Relaxed structures: R-3m RbSmSe2(10-14) on R-3 Y6WO12(10-11)

2 cells of RbSmSe2(10-14) on 2 of Y6WO12(10-11), with [1-210] along [10-1-2]; the film is strained by +4.3% and −2.5% in the plane and −0.2% along its normal. The learned potential PET-MAD placed the film on the substrate, for up to three pairs of terminations. DFT then relaxed up to 6 Å on each side of the interface, with the rest of the substrate held and the rest of the film rigid, and the same atoms of each slab alone.

The interface (72 O, 12 Rb, 24 Se, 12 Sm, 6 W and 36 Y atoms), relaxed in r2SCAN+rVV10:
162
Lattice="5.4516 6.3453 0 -7.3853 6.3453 0 0 0 50.4" pbc="T T F"
O -0.957 5.698 7.239
O -1.924 12.043 7.239
O -2.548 2.606 7.516
O -3.515 8.952 7.516
Y -2.742 6.558 7.617
Y 3.676 6.558 7.617
O -3.786 4.826 8.639
O 2.632 4.826 8.639
O -5.138 7.383 8.649
O 1.28 7.383 8.649
W -4.839 9.185 8.712
W 1.58 9.185 8.712
O 0.691 3.163 8.849
O -0.276 9.508 8.849
Y -6.251 5.489 9.06
Y 0.167 5.489 9.06
O -1.844 6.786 9.501
O 4.575 6.786 9.501
O -3.115 2.874 10.385
O -4.082 9.22 10.385
Y -0.77 2.377 10.487
Y -1.736 8.722 10.487
O -0.876 4.525 10.938
Y -2.921 5.376 10.887
Y 3.497 5.376 10.887
O -1.843 10.87 10.938
O -5.021 6.01 11.154
O 1.397 6.01 11.154
O -2.716 7.333 12.031
O 3.702 7.333 12.031
O 0.583 2.51 12.183
O -0.384 8.855 12.183
Y -4.832 7.923 12.297
Y 1.586 7.923 12.297
Y 0.579 4.65 12.76
Y -0.388 10.995 12.76
O -3.463 4.229 12.873
O 2.956 4.229 12.873
O -6.111 6.636 13.616
O 0.308 6.636 13.616
Y -0.649 1.464 13.825
Y -1.616 7.81 13.825
O -1.043 3.809 14.26
O -2.009 10.154 14.26
O -4.085 8.527 14.52
O 2.334 8.527 14.52
W -2.9 4.095 14.719
W 3.518 4.095 14.719
O -2.683 6.007 14.919
O 3.736 6.007 14.919
O -4.758 4.38 15.179
O 1.66 4.38 15.179
Y -5.152 6.725 15.614
Y 1.267 6.725 15.614
O 0.31 1.553 15.823
O -0.657 7.899 15.823
O -2.338 3.96 16.566
O -3.305 10.306 16.566
Y 0.039 3.539 16.678
Y -0.928 9.884 16.678
Y -1.908 6.523 17.149
Y 4.51 6.523 17.149
O -6.323 5.676 17.27
O 0.095 5.676 17.27
O -4.012 7.173 17.416
O 2.406 7.173 17.416
O -0.822 2.142 18.267
O -1.789 8.487 18.267
O 1.489 3.639 18.413
O 0.522 9.984 18.413
Y -2.926 2.792 18.534
Y -3.892 9.137 18.534
Y -4.873 5.776 19.005
Y 1.546 5.776 19.005
O -2.496 5.354 19.117
O 3.923 5.354 19.117
O -5.144 7.761 19.861
O 1.274 7.761 19.861
Y 0.315 2.584 20.082
Y -0.668 8.938 20.079
O -0.096 4.938 20.441
O -1.048 11.284 20.427
O -3.118 9.641 20.728
O -2.152 3.313 20.788
W -1.911 5.238 20.945
W -2.881 11.562 20.947
O -0.769 0.776 21.232
O -1.761 7.144 21.189
O -3.773 5.479 21.464
O 2.661 5.489 21.451
Y -4.17 7.872 21.834
Y 2.222 7.85 21.853
O 1.293 2.659 22.058
O 0.27 8.977 22.103
O -2.215 11.287 22.736
O -1.282 5.141 22.787
Y -5.347 4.597 22.972
Y 1.097 4.575 23.028
Y -0.01 1.34 23.495
O -5.37 6.766 23.461
O 1.064 6.754 23.499
Y -0.952 7.632 23.532
O -2.203 2.089 23.74
O -3.1 8.415 23.734
O 0.157 3.248 24.539
Y -1.819 4.116 24.687
O 2.54 4.692 24.686
O -0.689 9.57 24.708
Y -2.77 10.482 24.739
O -3.991 4.714 24.795
Y 2.566 6.802 25.083
Y -3.959 6.89 25.083
O 4.713 6.345 25.152
O -1.828 6.415 25.36
Sm 0.479 9.983 26.662
Rb 1.451 3.541 27.095
Se 1.051 7.11 27.409
Se -2 3.637 27.459
Se -2.378 9.511 27.547
Sm -1.719 6.539 27.628
Se -4.836 6.445 27.677
Rb 4.75 6.826 27.804
Se 0.613 9.831 30.387
Se -1.998 6.625 30.523
Sm -2.226 9.562 30.629
Rb -1.317 3.194 30.687
Sm -4.923 6.327 30.691
Rb 1.53 6.394 30.654
Se 2.213 2.929 30.766
Se 4.984 6.11 30.873
Se -4.996 6.43 33.591
Se -2.27 9.603 33.591
Sm 2.212 2.922 33.752
Rb -1.482 6.101 33.755
Sm 4.938 6.094 33.752
Rb 1.244 9.273 33.755
Se -0.69 2.592 33.918
Se 2.036 5.764 33.918
Se 2.192 3.012 36.734
Se 4.918 6.184 36.734
Sm -0.711 2.676 36.895
Sm 2.015 5.848 36.895
Rb -4.405 5.855 36.898
Rb -1.679 9.027 36.898
Se -0.887 5.518 37.061
Se 1.839 8.691 37.061
Se -0.724 2.66 39.81
Se 2.002 5.832 39.81
Se -3.774 5.276 40.046
Sm -0.86 5.53 39.982
Se -1.048 8.449 40.046
Sm 1.866 8.703 39.982
Rb -4.618 8.761 39.998
Rb -1.892 11.934 39.998
Sm -3.876 5.363 42.795
Sm -1.151 8.536 42.795
Se -0.966 5.623 42.86
Se 1.76 8.795 42.86
Se -3.92 8.158 43.244
Se -1.194 11.331 43.244
Rb -0.147 2.157 43.256
Rb 2.579 5.33 43.256

The strained slab of R-3m RbSmSe2(10-14) alone (12 Rb, 24 Se and 12 Sm atoms), relaxed in r2SCAN+rVV10:
48
Lattice="5.4516 6.3453 0 -7.3853 6.3453 0 0 0 30.24" pbc="T T F"
Rb 1.753 3.363 7.122
Se -1.8 3.657 7.14
Rb 4.479 6.535 7.122
Se 0.926 6.83 7.14
Se -4.833 6.263 7.486
Se -2.107 9.436 7.486
Sm -1.889 6.49 7.563
Sm 0.837 9.663 7.563
Rb -1.185 3.128 10.425
Rb 1.541 6.3 10.425
Sm -4.949 6.361 10.414
Se -1.992 6.579 10.364
Sm -2.223 9.534 10.414
Se 0.734 9.752 10.364
Se 2.266 2.917 10.57
Se 4.992 6.089 10.57
Se -4.939 6.389 13.388
Se -2.213 9.562 13.388
Sm 2.269 2.881 13.549
Sm 4.995 6.053 13.549
Rb -1.425 6.06 13.552
Rb 1.301 9.232 13.552
Se -0.633 2.551 13.715
Se 2.093 5.723 13.715
Se 2.249 2.971 16.531
Se 4.975 6.143 16.531
Sm -0.654 2.635 16.691
Rb -4.348 5.814 16.695
Sm 2.072 5.807 16.691
Rb -1.622 8.986 16.695
Se -0.83 5.477 16.858
Se 1.896 8.65 16.858
Se -0.667 2.619 19.607
Se 2.059 5.791 19.607
Se -3.717 5.235 19.843
Sm -0.803 5.489 19.779
Se -0.991 8.408 19.843
Rb -4.561 8.72 19.794
Sm 1.923 8.662 19.779
Rb -1.836 11.893 19.794
Sm -3.82 5.322 22.592
Sm -1.094 8.495 22.592
Se -0.909 5.582 22.657
Se 1.817 8.754 22.657
Se -3.863 8.117 23.04
Se -1.137 11.29 23.04
Rb -0.09 2.116 23.053
Rb 2.636 5.289 23.053

The interface (72 O, 12 Rb, 24 Se, 12 Sm, 6 W and 36 Y atoms), relaxed in r2SCAN+rVV10:
162
Lattice="5.4516 6.3453 0 -7.3853 6.3453 0 0 0 50.4" pbc="T T F"
O -3.039 7.253 7.444
O 3.379 7.253 7.444
O 0.567 2.704 7.56
O -0.4 9.049 7.56
Y -4.775 8.245 7.83
Y 1.644 8.245 7.83
O -3.413 4.144 8.308
O 3.005 4.144 8.308
Y 0.797 4.567 8.477
Y -0.17 10.912 8.477
O -6.019 6.656 8.755
O 0.4 6.656 8.755
Y -0.657 1.414 8.901
Y -1.624 7.759 8.901
O -0.98 3.817 9.671
O -1.947 10.162 9.671
O -4.101 8.564 9.992
O 2.318 8.564 9.992
W -2.797 4.142 10.097
W -3.764 10.488 10.097
O -2.63 6.002 10.274
O 3.789 6.002 10.274
O -4.756 4.468 10.544
O 1.663 4.468 10.544
Y -5.184 6.79 10.977
Y 1.234 6.79 10.977
O 0.281 1.538 11.069
O -0.686 7.883 11.069
Y 0.053 3.515 12.007
O -2.321 3.985 11.955
Y -0.914 9.86 12.007
O -3.288 10.331 11.955
Y -1.908 6.523 12.485
Y 4.51 6.523 12.485
O -6.323 5.676 12.606
O 0.095 5.676 12.606
O -4.012 7.173 12.752
O 2.406 7.173 12.752
O -0.822 2.142 13.603
O -1.789 8.487 13.603
O 1.489 3.639 13.748
O 0.522 9.984 13.748
Y -2.926 2.792 13.87
Y -3.892 9.137 13.87
Y -4.873 5.776 14.341
Y 1.546 5.776 14.341
O -2.496 5.354 14.453
O 3.923 5.354 14.453
O -5.144 7.761 15.196
O 1.274 7.761 15.196
Y 0.318 2.59 15.405
Y -0.649 8.935 15.405
O -0.076 4.934 15.84
O -1.043 11.28 15.84
O -2.151 3.307 16.1
O -3.118 9.653 16.1
W -1.934 5.22 16.3
W 4.485 5.22 16.3
O -0.749 0.787 16.499
O -1.716 7.132 16.499
O -3.792 5.506 16.759
O 2.627 5.506 16.759
Y -4.185 7.85 17.194
Y 2.234 7.85 17.194
O 1.277 2.679 17.403
O 0.31 9.024 17.403
O -1.371 5.086 18.146
O -2.338 11.431 18.146
Y -5.413 4.664 18.258
Y 1.006 4.664 18.258
Y 0.025 1.303 18.73
Y -0.942 7.648 18.73
O -5.356 6.801 18.851
O 1.062 6.801 18.851
O -2.078 1.953 18.996
O -3.045 8.298 18.996
O 0.145 3.267 19.848
O -0.822 9.612 19.848
O -3.962 4.747 19.995
O 2.462 4.761 19.994
Y -1.955 3.911 20.121
Y -2.931 10.245 20.122
Y -3.913 6.903 20.587
Y 2.517 6.91 20.591
O -1.543 6.471 20.659
O 4.899 6.493 20.687
O -4.163 8.877 21.487
O 2.288 8.89 21.532
Y 1.294 3.662 21.635
Y 0.342 10.009 21.634
O -5.512 5.988 22.104
O 0.899 5.996 22.063
O -1.207 4.444 22.302
O -2.207 10.795 22.325
W -1.009 6.324 22.51
W 5.391 6.309 22.55
O -0.768 8.236 22.613
O 0.156 1.91 22.699
O -2.844 6.571 22.986
O 3.56 6.615 22.993
Y -2.209 2.735 23.588
Y -3.227 9.016 23.582
O 2.152 3.771 23.713
O -4.253 3.73 23.757
Y -4.583 5.814 24.248
Y 1.842 5.824 24.241
O -6.812 6.286 24.339
O -0.375 6.328 24.32
Y 0.92 2.25 24.866
Y -0.071 8.571 24.864
O -0.806 3.601 25.044
O -4.448 7.79 24.967
O 2.117 7.822 25.144
O -1.854 9.565 25.08
Se 2.221 4.846 26.93
Sm -0.747 4.607 27.023
Se -3.682 4.423 27.212
Rb -1.682 11.13 27.234
Sm 2.385 7.738 27.39
Se -0.189 1.703 27.481
Rb -3.763 8.082 27.485
Se -0.551 7.524 27.554
Se -0.672 4.605 30.152
Se 2.174 7.805 30.332
Rb 2.84 4.341 30.369
Sm -3.548 4.392 30.421
Sm -0.738 7.499 30.464
Rb 0.236 1.186 30.584
Se -3.683 7.278 30.649
Se -1.009 10.432 30.594
Se -3.546 4.41 33.396
Se -0.821 7.582 33.396
Rb -0.032 4.08 33.56
Sm -3.723 7.246 33.556
Rb 2.694 7.253 33.56
Sm -0.998 10.419 33.556
Se -6.626 6.916 33.723
Se -3.9 10.089 33.723
Se -3.744 7.336 36.539
Se -1.018 10.509 36.539
Rb -2.955 3.834 36.703
Sm -6.646 7.001 36.699
Rb -0.229 7.007 36.703
Sm -3.921 10.173 36.699
Se 0.563 3.498 36.865
Se 3.288 6.67 36.865
Se -6.66 6.984 39.615
Se -3.934 10.157 39.615
Sm 0.59 3.51 39.787
Rb -3.169 6.741 39.802
Sm 3.315 6.682 39.787
Rb -0.443 9.913 39.802
Se -2.324 3.256 39.85
Se 0.402 6.429 39.85
Sm -2.427 3.343 42.6
Sm 0.299 6.515 42.6
Se 0.484 3.602 42.665
Se 3.21 6.775 42.665
Se -2.47 6.138 43.048
Se 0.256 9.31 43.048
Rb -6.082 6.482 43.06
Rb -3.357 9.654 43.06

The interface (72 O, 12 Rb, 24 Se, 12 Sm, 6 W and 36 Y atoms), relaxed in r2SCAN+rVV10:
162
Lattice="5.4516 6.3453 0 -7.3853 6.3453 0 0 0 50.4" pbc="T T F"
O -3.104 2.957 7.317
O -4.07 9.302 7.317
Y -1.005 2.535 7.443
Y -1.972 8.88 7.443
O -0.96 4.581 7.894
Y -3.055 5.119 7.943
Y 3.364 5.119 7.943
O -1.926 10.927 7.894
O -4.982 6.046 8.028
O 1.437 6.046 8.028
O -2.642 7.29 8.77
O 3.776 7.29 8.77
O 0.517 2.553 9.018
Y -4.852 7.969 9.023
Y 1.567 7.969 9.023
O -0.449 8.898 9.018
Y 0.474 4.734 9.549
Y -0.493 11.079 9.549
O -3.574 4.269 9.838
O 2.845 4.269 9.838
O -6.118 6.669 10.507
O 0.3 6.669 10.507
Y -0.646 1.453 10.711
Y -1.613 7.798 10.711
O -1.067 3.812 11.136
O -2.034 10.157 11.136
O -4.063 8.526 11.377
O 2.356 8.526 11.377
W -2.922 4.072 11.649
W 3.497 4.072 11.649
O -2.678 6.007 11.816
O 3.741 6.007 11.816
O -4.735 4.374 12.17
O 1.683 4.374 12.17
Y -5.152 6.725 12.51
Y 1.267 6.725 12.51
O 0.31 1.553 12.72
O -0.657 7.899 12.72
O -2.338 3.96 13.463
O -3.305 10.306 13.463
Y 0.039 3.539 13.575
Y -0.928 9.884 13.575
Y -1.908 6.523 14.046
Y 4.51 6.523 14.046
O -6.323 5.676 14.167
O 0.095 5.676 14.167
O -4.012 7.173 14.313
O 2.406 7.173 14.313
O -0.822 2.142 15.164
O -1.789 8.487 15.164
O 1.489 3.639 15.31
O 0.522 9.984 15.31
Y -2.926 2.792 15.431
Y -3.892 9.137 15.431
Y -4.873 5.776 15.902
Y 1.546 5.776 15.902
O -2.496 5.354 16.014
O 3.923 5.354 16.014
O -5.144 7.761 16.757
O 1.274 7.761 16.757
Y 0.318 2.59 16.967
Y -0.649 8.935 16.967
O -0.076 4.934 17.401
O -1.043 11.28 17.401
O -2.151 3.307 17.661
O -3.118 9.653 17.661
W -1.934 5.22 17.861
W 4.485 5.22 17.861
O -0.749 0.787 18.06
O -1.716 7.132 18.06
O -3.792 5.506 18.32
O 2.627 5.506 18.32
Y -4.185 7.85 18.755
Y 2.234 7.85 18.755
O 1.277 2.679 18.964
O 0.31 9.024 18.964
O -1.371 5.086 19.708
O -2.338 11.431 19.708
Y -5.413 4.664 19.82
Y 1.006 4.664 19.82
Y -0.951 7.739 20.247
Y 0.02 1.338 20.306
O -5.383 6.803 20.387
O 1.027 6.81 20.377
O -2.087 1.957 20.539
O -3.062 8.33 20.547
O 0.165 3.272 21.455
O -0.778 9.628 21.457
O -3.94 4.79 21.595
O 2.442 4.763 21.57
Y -1.962 3.884 21.654
Y -2.891 10.301 21.711
O -1.603 6.478 22.1
Y -4.005 6.935 22.099
Y 2.412 6.904 22.088
O 4.719 6.398 22.283
O -4.117 8.917 23.017
O 2.34 8.864 23.018
Y 1.312 3.772 23.374
O -5.608 6.12 23.493
Y 0.403 10.147 23.472
O 0.85 6.098 23.564
W -0.993 6.448 23.797
W 0.012 0.081 24.034
O 0.117 1.907 24.04
O -1.111 4.511 23.969
O -2.088 10.761 23.968
O -0.661 8.211 24.218
O -2.638 6.694 24.62
Y -2.136 2.712 24.941
Y -3.117 9.002 24.927
O 3.846 6.58 25.016
O 2.242 3.427 25.348
O -3.879 3.762 25.274
Se -6.188 6.323 26.598
Sm 1.406 2.894 27.306
Rb -2.78 5.711 27.258
Sm 3.884 5.982 27.352
Rb 0.285 9.076 27.394
Se 0.97 5.784 27.561
Se -1.551 2.564 27.691
Se -3.038 9.373 27.677
Se 3.999 6.027 30.325
Se 1.308 2.844 30.364
Rb -5.343 5.76 30.41
Sm 1.059 5.774 30.517
Sm -1.608 2.594 30.613
Se -1.852 5.513 30.709
Se 0.919 8.706 30.728
Rb -2.57 8.918 30.74
Se -1.665 2.675 33.516
Se 1.061 5.848 33.516
Rb 1.849 2.346 33.68
Sm -1.842 5.512 33.677
Rb 4.575 5.518 33.68
Sm 0.884 8.684 33.677
Se -4.744 5.182 33.843
Se -2.018 8.354 33.843
Se -1.862 5.602 36.659
Se 0.864 8.774 36.659
Rb -1.074 2.1 36.823
Sm -4.765 5.266 36.82
Rb 1.652 5.272 36.823
Sm -2.039 8.438 36.82
Se -4.941 8.108 36.986
Se -2.215 11.281 36.986
Se -4.778 5.25 39.735
Se -2.052 8.422 39.735
Rb -1.287 5.006 39.923
Sm -4.914 8.12 39.907
Rb 1.439 8.179 39.923
Sm -2.188 11.293 39.907
Se -0.443 1.521 39.971
Se 2.283 4.694 39.971
Sm -0.545 1.608 42.72
Sm 2.181 4.781 42.72
Se -5.02 8.213 42.785
Se -2.294 11.386 42.785
Se -0.589 4.403 43.169
Rb -4.201 4.747 43.181
Se 2.137 7.576 43.169
Rb -1.475 7.92 43.181
